Relaxed structures from a DFT study of interstitial O in amorphous In2O3

They can include metastable forms and reference structures, such as a clean host or a free molecule. Learned potentials proposed many of the starting structures, and made any amorphous part.

A periodic cell (In72O109, charge -2), relaxed in HSE06:
181
Lattice="13.4364 0 0 0 13.4364 0 0 0 13.4364" pbc="T T T"
O 1.761 3.89 0.121
O 12.591 12.005 0.066
O 12.3 1.602 0.337
O 11.318 4.116 0.261
In 7.283 9.772 0.33
O 6.315 7.763 0.389
O 2.783 11.524 0.363
In 2.278 9.296 0.56
O 0.203 9.477 0.581
O 9.484 0.343 0.676
In 7.066 3.642 0.672
O 10.918 7.001 0.697
O 1.898 7.214 0.823
O 7.964 5.585 1.049
In 13.32 4.073 1.109
O 5.575 10.771 1.243
O 9.047 3.112 1.265
In 13.128 7.322 1.344
In 10.028 5.164 1.543
In 3.759 3.893 1.585
O 10.656 10.686 1.567
In 2.815 13.123 1.643
O 6.806 0.426 1.773
O 4.521 5.887 1.837
In 10.01 8.637 1.829
In 12.787 10.837 1.96
O 5.729 3.293 2.167
In 6.475 6.589 2.226
O 8.074 10.187 2.236
In 12.487 0.993 2.332
O 3.371 1.805 2.288
O 1.062 0.279 2.413
In 8.789 1.331 2.403
O 3.084 8.975 2.461
O 12.748 5.615 2.623
In 6.906 11.977 2.563
O 12.001 8.638 2.685
O 0.01 2.859 2.821
O 2.119 4.645 2.779
In 2.84 6.626 2.859
O 8.658 7.527 2.966
In 4.845 9.797 2.994
O 4.361 12.797 3.045
O 12.035 12.521 3.07
In 5.383 1.45 3.153
O 10.714 1.694 3.209
O 1.017 7.629 3.445
O 10.012 4.837 3.507
In 10.194 11.691 3.508
In 1.761 1.889 3.643
O 5.864 8.097 3.644
O 8.593 12.91 3.624
O 0.645 10.989 3.666
O 7.69 2.161 4.003
In 0.374 4.595 4.135
O 6.918 5.588 4.115
In 7.776 9.15 4.12
In 1.775 9.398 4.19
O 6.297 10.832 4.195
In 12.505 7.491 4.375
O 9.758 9.867 4.366
In 10.381 3.151 4.64
In 8.98 6.203 4.697
O 3.649 10.259 4.803
O 4.81 2.755 4.902
O 3.625 6.161 4.887
O 6.009 0.252 5.001
O 0.453 0.886 4.981
In 6.825 3.723 5.095
In 4.66 12.087 5.067
In 13.246 12.381 5.064
O 1.732 3.314 5.277
In 8.009 0.562 5.399
In 5.644 6.753 5.421
O 10.834 6.878 5.46
O 12.163 3.768 5.628
O 0.085 6.073 5.596
O 11.18 12.002 5.574
O 7.839 7.782 5.751
O 12.86 9.136 5.76
O 8.866 4.26 5.869
O 9.766 1.574 6.018
In 3.564 4.291 6.001
In 11.022 9.916 5.982
O 2.016 8.677 6.156
O 3.561 13.373 6.343
In 0.025 2.299 6.445
O 5.645 4.876 6.517
In 5.069 1.366 6.573
In 3.937 9.431 6.795
In 1.469 6.78 6.927
O 8.409 12.665 6.926
O 6.952 2.358 6.959
In 11.647 5.6 7.006
O 5.195 11.13 7.001
O 4.983 7.748 7.117
O 0.277 11.792 7.062
In 10.502 13.324 7.165
O 12.332 0.876 7.428
In 0.693 9.822 7.462
O 9.804 9.866 7.549
In 9.038 2.896 7.554
O 4.099 2.813 7.72
O 2.684 5.365 7.736
In 8.76 8.109 7.671
In 7.014 11.565 8.011
O 0.885 2.926 8.199
O 10.403 6.839 8.19
O 2.715 10.477 8.217
In 3.623 12.349 8.175
O 10.701 4.049 8.341
O 13.271 6.079 8.314
In 5.993 3.904 8.366
O 7.707 6.485 8.395
O 7.003 9.383 8.555
O 5.497 13.239 8.635
O 1.769 8.046 8.694
O 9.848 1.326 8.813
In 13.236 13.065 8.843
O 1.974 0.074 8.932
O 12.642 9.416 8.876
In 2.632 2.136 9.021
In 6.013 7.442 8.964
O 11.119 12.238 8.952
O 8.038 3.879 9.174
In 9.329 5.576 9.398
In 10.792 10.232 9.394
In 0.648 4.509 9.515
O 5.097 5.455 9.512
In 3.179 6.364 9.559
O 8.293 11.524 9.696
In 11.364 2.548 9.794
In 0.02 7.72 9.866
O 4.265 8.158 9.977
O 9.425 8.823 10.136
O 5.799 2.784 10.221
In 2.781 9.608 10.221
In 9.461 13.193 10.159
O 12.86 1.207 10.296
In 5.59 0.657 10.548
O 2.405 3.644 10.49
In 7.614 9.72 10.546
O 3.553 1.182 10.749
O 12.455 4.116 10.687
O 1.394 6.176 10.658
O 3.612 11.506 10.663
O 7.7 0.643 10.822
O 0.325 12.124 10.835
In 7.86 2.82 11.015
O 6.854 7.574 11.005
In 2.24 12.972 11.057
O 1.035 9.179 11.207
O 12.084 7.313 11.301
O 9.93 2.841 11.363
In 5.019 4.406 11.418
O 9.62 6.054 11.461
O 11.15 10.268 11.694
O 10.722 13.349 11.785
O 3.884 6.133 11.919
In 10.408 8.246 11.886
O 6.151 9.975 11.956
O 6.96 4.672 12.144
In 11.646 5.411 12.062
In 5.058 7.917 12.092
In 13.181 10.498 12.083
In 12.861 0.31 12.198
In 2.578 2.465 12.257
O 3.578 9.303 12.441
O 5.487 13.069 12.385
In 7.839 6.573 12.596
O 1.566 0.696 12.653
In 1.926 5.854 12.681
In 4.593 11.238 12.671
O 7.29 2.076 12.865
O 4.324 3.299 13.03
O 8.286 11.54 12.987
In 7.446 0.047 13.063
O 8.892 8.495 13.247
In 10.328 2.157 13.267
O 13.341 5.807 13.274
In 10.347 11.886 13.252
